Relaxed surfaces of ZrTi2N (Cmmm)

Miller indices refer to the conventional cell with roughly a = 4.6 Å, b = 8.5 Å, c = 3.1 Å. A slab's termination, or an adsorbate's site, needn't be the most stable one. Unless it was free, the lattice is the bulk crystal's, which may come from another functional.

A (100) slab (4 N, 8 Ti and 4 Zr atoms), relaxed in r2SCAN:
16
Lattice="3.058 0 0 0 8.4892 0 0 0 21.9968" pbc="T T F"
N 0 4.245 7.407
Zr 0 0 7.596
Ti 1.529 2.893 7.552
Ti 1.529 5.596 7.552
N 0 0 9.835
Ti 1.529 1.368 9.829
Zr 0 4.245 9.836
Ti 1.529 7.121 9.829
Zr 0 0 12.161
Ti 1.529 2.877 12.168
N 0 4.245 12.162
Ti 1.529 5.613 12.168
Ti 1.529 1.352 14.445
Zr 0 4.245 14.401
Ti 1.529 7.138 14.445
N 0 0 14.59

A (100) slab with CO added as an adsorbate (1 C, 8 N, 1 O, 16 Ti and 8 Zr atoms), relaxed in r2SCAN with the first 16 atoms held:
34
Lattice="6.1159 0 0 0 8.4892 0 0 0 21.9968" pbc="T T F"
N 0 4.245 6.157
N 3.058 4.245 6.157
Zr 0 0 6.346
Zr 3.058 0 6.346
Ti 1.529 2.893 6.302
Ti 4.587 2.893 6.302
Ti 1.529 5.596 6.302
Ti 4.587 5.596 6.302
N 0 0 8.585
N 3.058 0 8.585
Ti 1.529 1.368 8.579
Ti 4.587 1.368 8.579
Zr 0 4.245 8.586
Zr 3.058 4.245 8.586
Ti 1.529 7.121 8.579
Ti 4.587 7.121 8.579
Zr 3.023 0.018 10.908
Zr 6.074 0.03 10.916
Ti 4.625 2.842 10.942
Ti 1.57 2.862 10.907
N 0.036 4.223 10.939
N 3.108 4.241 10.91
Ti 1.558 5.613 10.906
Ti 4.633 5.626 10.909
Zr 3.133 4.261 13.146
Zr 0.079 4.24 13.205
Ti 1.413 7.113 13.152
Ti 4.514 7.131 13.18
Ti 1.439 1.306 13.321
Ti 4.387 1.364 13.338
N 2.966 8.389 13.306
N 6 -0.001 13.366
C 1.57 3.151 14.261
O 2.766 2.484 14.47

A (100) slab with CO added as an adsorbate (1 C, 8 N, 1 O, 16 Ti and 8 Zr atoms), relaxed in r2SCAN with the first 16 atoms held:
34
Lattice="6.1159 0 0 0 8.4892 0 0 0 21.9968" pbc="T T F"
N 0 4.245 6.157
N 3.058 4.245 6.157
Zr 0 0 6.346
Zr 3.058 0 6.346
Ti 1.529 2.893 6.302
Ti 4.587 2.893 6.302
Ti 1.529 5.596 6.302
Ti 4.587 5.596 6.302
N 0 0 8.585
N 3.058 0 8.585
Ti 1.529 1.368 8.579
Ti 4.587 1.368 8.579
Zr 0 4.245 8.586
Zr 3.058 4.245 8.586
Ti 1.529 7.121 8.579
Ti 4.587 7.121 8.579
Zr 3.016 0.032 10.924
Zr 6.079 0.016 10.9
Ti 1.569 2.853 10.927
Ti 4.631 2.861 10.903
N 0.057 4.232 10.898
N 3.093 4.218 10.929
Ti 1.584 5.618 10.929
Ti 4.613 5.597 10.908
Zr 0.041 4.243 13.131
Ti 4.448 7.121 13.139
Zr 3.198 4.159 13.179
Ti 1.462 7.144 13.16
N 5.996 8.376 13.242
Ti 4.527 1.359 13.352
N 2.947 8.47 13.402
Ti 1.201 1.402 13.472
C 5.94 2.471 14.43
O 4.723 3.134 14.544
